Relaxed crystal structures

LaSc(BO3)2 (C2), relaxed in r2SCAN:
{"group": "C2", "cell": {"a": 8.141, "b": 9.96, "c": 6.201, "beta": 111.17}, "sites": [["La", "2a", 0, 0.0382, 0], ["La", "2a", 0, 0.5, 0], ["Sc", "4c", 0.273, 0.7463, 0.433], ["B", "2b", 0, 0.52, 0.5], ["B", "2b", 0, 0.9643, 0.5], ["B", "4c", 0.7443, 0.7734, 0.0487], ["O", "2b", 0, 0.38, 0.5], ["O", "4c", 0.408, 0.0884, 0.6114], ["O", "2b", 0, 0.1047, 0.5], ["O", "4c", 0.7691, 0.6724, 0.9155], ["O", "4c", 0.5893, 0.3987, 0.3795], ["O", "4c", 0.6681, 0.747, 0.2095], ["O", "4c", 0.2373, 0.9022, 1.0133]]}

Na2La3O(BO3)3 (Cm), relaxed in r2SCAN:
{"group": "Cm", "cell": {"a": 8.152, "b": 16.434, "c": 3.853, "beta": 103.43}, "sites": [["La", "2a", 0, 0, 0], ["La", "4b", 0.1319, 0.3778, 0.3259], ["Na", "4b", 0.2464, 0.1729, 0.6515], ["B", "2a", 0.3726, 0, 0.6967], ["B", "4b", 0.9613, 0.1869, 0.0768], ["O", "2a", 0.8061, 0, 0.4055], ["O", "4b", 0.4635, 0.9275, 0.7431], ["O", "2a", 0.201, 0, 0.6098], ["O", "4b", 0.098, 0.1399, 0.0726], ["O", "4b", 0.9696, 0.2586, 0.2601], ["O", "4b", 0.8011, 0.1563, 0.9024]]}

LiLaB2O5 (C2), relaxed in r2SCAN:
{"group": "C2", "cell": {"a": 5.96, "b": 8.652, "c": 3.942, "beta": 98.39}, "sites": [["La", "2b", 0, 0.761, 0.5], ["Li", "2a", 0, 0.3537, 0], ["B", "4c", 0.1816, 0.0611, 0.8683], ["O", "2a", 0, -0.0125, 0], ["O", "4c", 0.2407, 0.209, 0.9548], ["O", "4c", 0.2916, 0.9775, 0.6564]]}

LiLaB2O5 (C2221), relaxed in r2SCAN:
{"group": "C222_1", "cell": {"a": 5.797, "b": 8.732, "c": 7.878}, "sites": [["La", "4a", 0.0561, 0, 0], ["Li", "4b", 0, 0.5829, 0.25], ["B", "8c", 0.8036, 0.295, 0.3202], ["O", "4b", 0, 0.2216, 0.25], ["O", "8c", 0.7537, 0.4434, 0.2858], ["O", "8c", 0.6656, 0.2069, 0.4186]]}

Li2La3O(BO3)3 (Cm), relaxed in r2SCAN:
{"group": "Cm", "cell": {"a": 7.546, "b": 16.223, "c": 3.955, "beta": 104.13}, "sites": [["La", "2a", 0, 0, 0], ["La", "4b", 0.1495, 0.3671, 0.3524], ["Li", "4b", 0.2385, 0.1366, 0.6431], ["B", "2a", 0.3921, 0, 0.7163], ["B", "4b", 1.0151, 0.1764, 0.1231], ["O", "2a", 0.8034, 0, 0.4168], ["O", "4b", 0.4818, 0.9249, 0.7699], ["O", "2a", 0.2052, 0, 0.6041], ["O", "4b", 0.1679, 0.135, 0.0901], ["O", "4b", 1.0213, 0.2352, 0.3711], ["O", "4b", 0.8448, 0.1452, 0.9381]]}
